Relaxed structures from a DFT study of Ta on Ti's site in TiSi2 (Fddd)

They can include metastable forms and reference structures, such as a clean host or a free molecule. Learned potentials proposed many of the starting structures, and made any amorphous part.

A periodic cell (Si64TaTi31), relaxed in PBEsol:
96
Lattice="0 8.1787 -8.4994 0 -8.1787 -8.4994 -9.5211 8.1787 0" pbc="T T T"
Si -1.191 -0.695 -14.876
Ti -1.191 2.047 -14.876
Si -3.573 3.383 -14.875
Si -5.947 4.803 -14.876
Ti -8.333 6.135 -14.877
Si -8.33 8.889 -14.875
Si -2.382 1.339 -12.754
Si -4.763 2.755 -12.751
Si 0 2.754 -12.754
Si -4.762 5.428 -12.751
Si -7.142 6.844 -12.751
Si -7.141 9.517 -12.751
Si -2.381 -1.335 -12.749
Ti -0.001 0.001 -12.75
Ti -7.139 4.095 -12.75
Ti -2.381 4.092 -12.75
Si -9.519 5.432 -12.748
Ti -4.765 8.176 -12.75
Si -1.197 -4.795 -10.622
Ti -1.191 -2.043 -10.626
Si -3.571 -0.709 -10.625
Si -5.952 0.709 -10.626
Si -1.197 0.709 -10.63
Ti -8.33 2.043 -10.621
Ti -3.573 2.043 -10.631
Si -5.952 3.383 -10.626
Si -1.186 3.384 -10.63
Si -8.329 4.8 -10.624
Si -3.574 4.799 -10.628
Ti -5.952 6.136 -10.626
Ti -1.192 6.136 -10.626
Si -8.329 7.472 -10.628
Si -3.574 7.472 -10.624
Si -5.952 8.888 -10.626
Ti -8.33 10.228 -10.631
Si -8.332 12.981 -10.625
Si 0 -6.839 -8.498
Si -2.382 -5.425 -8.498
Ti -0.001 -4.087 -8.502
Si -2.381 -2.751 -8.502
Si -4.761 -1.335 -8.502
Ti -7.141 0.003 -8.502
Ti -2.379 0.006 -8.497
Si -4.764 1.341 -8.503
Si -7.141 2.755 -8.501
Si -2.404 2.783 -8.522
Ti -4.765 4.095 -8.502
Ti -0.004 4.087 -8.497
Si -7.142 5.428 -8.501
Si -2.384 5.431 -8.504
Si -9.519 6.84 -8.504
Si -4.762 6.844 -8.501
Si -0.001 6.844 -8.502
Ti -7.139 8.176 -8.502
Ti -2.381 8.18 -8.502
Si -9.5 9.489 -8.522
Si -4.762 9.517 -8.501
Si -7.14 10.93 -8.503
Si -7.143 13.606 -8.503
Si -1.191 -3.391 -6.376
Ti -3.571 -2.043 -6.378
Si -5.957 -0.71 -6.377
Si -1.191 -0.728 -6.376
Si -3.591 0.701 -6.378
Ti -5.955 2.046 -6.376
Ta -1.191 2.046 -6.376
Si -8.33 3.383 -6.377
Si -3.591 3.391 -6.375
Si -5.957 4.803 -6.376
Si -1.191 4.82 -6.376
Ti -8.333 6.136 -6.375
Ti -3.57 6.135 -6.374
Si -5.947 7.469 -6.376
Si -8.312 8.88 -6.375
Si -3.573 8.889 -6.377
Ti -5.948 10.225 -6.376
Si -8.312 11.57 -6.378
Si -0.001 -2.751 -4.25
Ti -0.004 0.006 -4.255
Ti -7.141 4.09 -4.251
Ti -2.379 4.087 -4.255
Si -4.761 5.427 -4.25
Si -7.143 6.844 -4.25
Ti -4.762 8.182 -4.251
Si -2.384 -1.339 -4.248
Si -2.404 1.31 -4.23
Si -4.764 2.751 -4.25
Si -7.14 9.52 -4.25
Si -9.5 10.962 -4.23
Si -1.186 0.709 -2.123
Ti -3.573 2.05 -2.121
Si -5.952 3.384 -2.126
Si -3.571 4.802 -2.127
Ti -5.952 6.136 -2.127
Si -8.332 7.47 -2.128
Ti -4.762 4.09 -0.002
